Relaxed surfaces of Zr4N5 (C2/m)

Miller indices refer to the conventional cell with roughly a = 10.8 Å, b = 3.2 Å, c = 8.1 Å, beta = 122.2°. A slab's termination, or an adsorbate's site, needn't be the most stable one. Unless it was free, the lattice is the bulk crystal's, which may come from another functional.

A (001) slab (10 N and 8 Zr atoms), relaxed in RPBE:
18
Lattice="3.2462 0 0 -1.6231 5.4285 0 0 0 27.1093" pbc="T T F"
N 0 5.19 7.594
Zr 0 0.928 8.114
N 1.623 2.459 8.811
Zr 0 3.927 9.267
N 1.623 5.42 10.086
Zr 1.623 1.479 10.96
N 0 2.99 11.43
Zr 1.623 4.325 12.284
N 1.623 0.341 12.725
N 1.623 4.048 14.384
Zr 1.623 0.064 14.825
N 0 1.399 15.68
Zr 1.623 2.91 16.149
N 0 4.397 17.023
Zr 0 0.462 17.843
N 1.623 1.929 18.299
Zr 0 3.461 18.995
N 1.623 4.627 19.515

A (001) slab with CO added as an adsorbate (1 C, 20 N, 1 O and 16 Zr atoms), relaxed in RPBE with the first 26 atoms held:
38
Lattice="1.6231 5.4285 0 -6.4925 0 0 0 0 27.1093" pbc="T T F"
N -3.246 5.19 6.344
N 0 5.19 6.344
Zr -3.246 0.928 6.864
Zr 0 0.928 6.864
N -4.869 2.459 7.561
N -1.623 2.459 7.561
Zr -3.246 3.927 8.017
Zr 0 3.927 8.017
N -4.869 5.42 8.836
N -1.623 5.42 8.836
Zr -4.869 1.479 9.71
Zr -1.623 1.479 9.71
N -3.246 2.99 10.18
N 0 2.99 10.18
Zr -4.869 4.325 11.034
Zr -1.623 4.325 11.034
N -4.869 0.341 11.475
N -1.623 0.341 11.475
N -4.869 4.048 13.134
N -1.623 4.048 13.134
Zr -4.869 0.064 13.575
Zr -1.623 0.064 13.575
N -3.246 1.399 14.43
N 0 1.399 14.43
Zr -4.869 2.91 14.899
Zr -1.623 2.91 14.899
N 0.008 4.366 15.734
N -3.25 4.374 15.758
Zr -0.004 0.416 16.499
Zr -3.219 0.393 16.606
N -4.801 1.974 17.012
N -1.711 1.964 17.012
Zr -3.237 3.394 17.715
Zr -0.097 3.087 17.981
N -1.562 4.535 18.261
N -4.856 4.705 18.624
C -0.055 0.585 18.753
O -0.1 1.474 19.665

A (001) slab with CO added as an adsorbate (1 C, 20 N, 1 O and 16 Zr atoms), relaxed in RPBE with the first 26 atoms held:
38
Lattice="1.6231 5.4285 0 -6.4925 0 0 0 0 27.1093" pbc="T T F"
N -3.246 5.19 6.344
N 0 5.19 6.344
Zr -3.246 0.928 6.864
Zr 0 0.928 6.864
N -4.869 2.459 7.561
N -1.623 2.459 7.561
Zr -3.246 3.927 8.017
Zr 0 3.927 8.017
N -4.869 5.42 8.836
N -1.623 5.42 8.836
Zr -4.869 1.479 9.71
Zr -1.623 1.479 9.71
N -3.246 2.99 10.18
N 0 2.99 10.18
Zr -4.869 4.325 11.034
Zr -1.623 4.325 11.034
N -4.869 0.341 11.475
N -1.623 0.341 11.475
N -4.869 4.048 13.134
N -1.623 4.048 13.134
Zr -4.869 0.064 13.575
Zr -1.623 0.064 13.575
N -3.246 1.399 14.43
N 0 1.399 14.43
Zr -4.869 2.91 14.899
Zr -1.623 2.91 14.899
N 0 4.402 15.74
N -3.246 4.388 15.76
Zr -3.234 0.445 16.587
Zr -0.013 0.446 16.589
N -4.864 1.919 17.034
N -1.627 1.917 17.038
Zr -3.248 3.449 17.732
Zr 0 3.425 17.821
N -4.856 4.62 18.265
N -1.635 4.62 18.265
C 0.025 2.29 20.059
O 0.049 1.76 21.072

A (001) slab (20 N and 16 Zr atoms), relaxed in RPBE with the first 26 atoms held:
36
Lattice="1.6231 5.4285 0 -6.4925 0 0 0 0 27.1093" pbc="T T F"
N -3.246 5.19 6.344
N 0 5.19 6.344
Zr -3.246 0.928 6.864
Zr 0 0.928 6.864
N -4.869 2.459 7.561
N -1.623 2.459 7.561
Zr -3.246 3.927 8.017
Zr 0 3.927 8.017
N -4.869 5.42 8.836
N -1.623 5.42 8.836
Zr -4.869 1.479 9.71
Zr -1.623 1.479 9.71
N -3.246 2.99 10.18
N 0 2.99 10.18
Zr -4.869 4.325 11.034
Zr -1.623 4.325 11.034
N -4.869 0.341 11.475
N -1.623 0.341 11.475
N -4.869 4.048 13.134
N -1.623 4.048 13.134
Zr -4.869 0.064 13.575
Zr -1.623 0.064 13.575
N -3.246 1.399 14.43
N 0 1.399 14.43
Zr -4.869 2.91 14.899
Zr -1.623 2.91 14.899
N -3.246 4.396 15.773
N 0 4.396 15.774
Zr -3.247 0.463 16.593
Zr -0.001 0.463 16.593
N -4.869 1.93 17.049
N -1.624 1.929 17.049
Zr -3.247 3.462 17.744
Zr -0.001 3.461 17.745
N -4.87 4.626 18.266
N -1.624 4.627 18.265
